Relaxed point defects in BeI2 (Ibam)

Each is one defect in a periodic cell, named by the atoms that it adds and removes. Nearby atoms may have rearranged, and its site needn't be the most stable one. Unless it was free, the lattice is the bulk crystal's, which may come from another functional.

Li in place of one Be atom (Be15I32Li, charge -1), loosely relaxed in r2SCAN+rVV10:
48
Lattice="0 0 12.0215 0 11.3281 6.0107 -11.9722 0 6.0107" pbc="T T T"
I -1.428 1.423 3.224
Be -2.995 5.666 4.51
I -4.657 1.329 6.021
I -1.661 4.351 6.034
I -4.358 6.992 6.011
Li -11.965 0.011 7.518
Be -8.982 5.642 7.524
Be -2.993 5.685 7.522
I -7.329 1.351 9.018
I -1.357 1.358 8.977
I -10.32 4.307 9.024
I -4.337 4.332 9.019
I -7.641 7.001 9.018
I -1.654 7.018 9.023
I -4.644 9.974 9.017
Be -5.989 0.005 10.518
Be -8.993 5.662 10.52
Be -2.977 5.664 10.52
Be -5.985 11.32 10.516
Be -0.012 11.326 10.512
I -4.639 1.336 12.018
I -7.635 4.332 12.022
I -1.651 4.308 12.014
I -10.321 7.019 12.011
I -4.341 6.993 12.02
I -7.333 9.988 12.018
I -10.622 1.359 12.071
I -1.362 9.961 12.069
Be -2.993 5.642 13.515
Be -8.985 5.684 13.514
Be -6.002 11.326 13.527
Be -0.006 11.326 13.527
I -7.311 1.34 15.017
I -10.307 4.347 15.008
I -4.356 4.338 15.031
I -7.619 6.992 15.023
I -1.668 6.983 15.004
I -4.661 9.985 15.021
I -10.563 9.901 15.251
Be -8.976 5.666 16.531
Be -0.001 11.327 16.548
I -10.548 1.431 17.808
I -1.418 9.901 17.824
I -7.615 4.339 18.035
I -7.32 9.998 18.042
I -10.315 6.973 18.06
Be -5.969 11.325 19.536
I -10.616 9.973 20.995

Li in place of one Be atom (Be15I32Li, charge +1, atomic moments summing to 1.4 μB), loosely relaxed in r2SCAN+rVV10:
48
Lattice="0 0 12.0215 0 11.3281 6.0107 -11.9722 0 6.0107" pbc="T T T"
Li -0.001 0.039 1.531
I -1.468 1.404 3.261
Be -5.979 0.018 4.508
I -4.666 1.343 6.045
I -1.636 4.365 6.019
I -4.352 7.017 6.013
Be -8.981 5.643 7.521
Be -2.997 5.682 7.515
I -1.369 1.354 8.947
I -7.383 1.288 9.025
I -10.329 4.307 9.024
I -4.333 4.332 9.018
I -7.646 6.998 9.022
I -1.642 7.016 9.02
I -4.587 10.026 9.028
Be -8.996 5.665 10.532
Be -2.978 5.66 10.528
Be -0.02 11.325 10.546
I -4.638 1.328 12.008
I -7.632 4.325 12.016
I -1.642 4.306 12.023
I -10.333 7.021 12.027
I -4.346 6.996 12.012
I -7.333 9.99 11.998
I -10.64 1.375 12.059
I -1.351 9.936 12.057
Be -5.967 0.005 13.531
Be -8.979 5.67 13.511
Be -2.996 5.654 13.511
Be -6.005 11.307 13.528
Be -0.006 11.315 13.517
I -7.32 1.341 15.015
I -10.323 4.334 15.013
I -4.351 4.347 15.036
I -7.628 6.984 15.031
I -1.652 6.994 15.006
I -4.652 9.974 15.019
I -10.526 9.95 15.265
Be -11.965 0.012 16.477
Be -8.976 5.646 16.536
Be -2.992 5.685 16.528
Be -5.993 11.301 16.534
I -10.523 1.387 17.802
I -1.429 9.965 17.812
I -7.618 4.315 18.045
I -10.335 6.964 18.048
I -7.307 9.973 18.063
I -10.611 9.969 20.978

Li in place of one Be atom (Be15I32Li, charge +3), relaxed in r2SCAN+rVV10:
48
Lattice="0 0 12.0215 0 11.3281 6.0107 -11.9722 0 6.0107" pbc="T T T"
Li -0.032 0.088 1.552
I -1.509 1.43 3.326
Be -5.949 0.054 4.512
Be -0.009 0.031 4.552
I -1.585 4.418 6.004
I -4.32 7.068 6.04
I -4.691 1.355 6.112
Be -9.015 5.626 7.513
Be -2.973 5.707 7.522
I -1.403 1.33 8.893
I -7.467 1.191 9.036
I -10.371 4.309 9.03
I -4.311 4.338 9
I -7.67 6.976 9.012
I -1.606 7.011 9.045
I -4.492 10.114 9.044
Be -2.968 5.648 10.535
Be -9.015 5.656 10.535
I -7.304 9.952 11.946
I -4.676 1.343 11.953
I -7.626 4.316 11.997
I -1.631 4.293 12.04
I -10.344 7.025 12.042
I -4.357 6.986 12.003
I -1.313 9.905 12.023
I -10.643 1.418 12.083
Be -5.939 0.031 13.548
Be -8.977 5.645 13.498
Be -2.997 5.661 13.505
Be -6.029 11.255 13.537
I -7.319 1.352 15.02
I -10.347 4.31 15
I -7.641 6.942 15.05
I -1.646 7.028 14.985
I -4.661 9.937 15.018
I -4.353 4.387 15.059
I -10.464 10.019 15.283
Be -11.962 0.015 16.412
Be -8.996 5.596 16.545
Be -2.98 5.743 16.535
Be -6.02 11.237 16.536
I -10.506 1.364 17.764
I -1.428 9.997 17.791
I -10.379 6.935 18.021
I -7.652 4.266 18.064
I -7.292 9.947 18.128
Be -11.966 11.301 19.51
I -10.58 9.962 20.946

Li in place of one Be atom (Be15I32Li, atomic moments summing to 0.7 μB), relaxed in r2SCAN+rVV10:
48
Lattice="0 0 12.0215 0 11.3281 6.0107 -11.9722 0 6.0107" pbc="T T T"
I -1.443 1.412 3.239
Be -5.984 0.007 4.509
Be -0.012 0.003 4.526
I -4.664 1.341 6.034
I -1.65 4.353 6.027
I -4.352 7.007 6.01
Li -11.968 0.012 7.527
Be -8.98 5.643 7.52
Be -2.996 5.684 7.519
I -7.358 1.318 9.023
I -1.355 1.359 8.963
I -10.32 4.302 9.022
I -4.335 4.329 9.02
I -7.641 7.002 9.015
I -1.656 7.024 9.025
I -4.615 10 9.024
Be -8.991 5.665 10.523
Be -2.981 5.66 10.527
I -4.634 1.332 12.012
I -7.636 4.326 12.02
I -1.651 4.301 12.019
I -10.324 7.026 12.013
I -4.34 6.999 12.021
I -7.333 9.988 12.009
I -10.631 1.371 12.066
I -1.359 9.954 12.06
Be -5.968 0 13.525
Be -2.994 5.645 13.516
Be -8.983 5.681 13.512
Be -6.003 11.317 13.526
Be -0.002 11.319 13.525
I -7.312 1.344 15.012
I -10.32 4.342 15.007
I -4.353 4.336 15.033
I -7.625 6.992 15.025
I -1.658 6.986 15.006
I -4.659 9.976 15.02
I -10.542 9.924 15.264
Be -11.968 0.004 16.513
Be -8.979 5.659 16.53
Be -2.995 5.671 16.529
Be -5.989 11.317 16.533
I -10.538 1.411 17.809
I -1.431 9.933 17.819
I -7.622 4.322 18.034
I -10.324 6.974 18.053
I -7.314 9.985 18.051
I -10.617 9.967 20.992
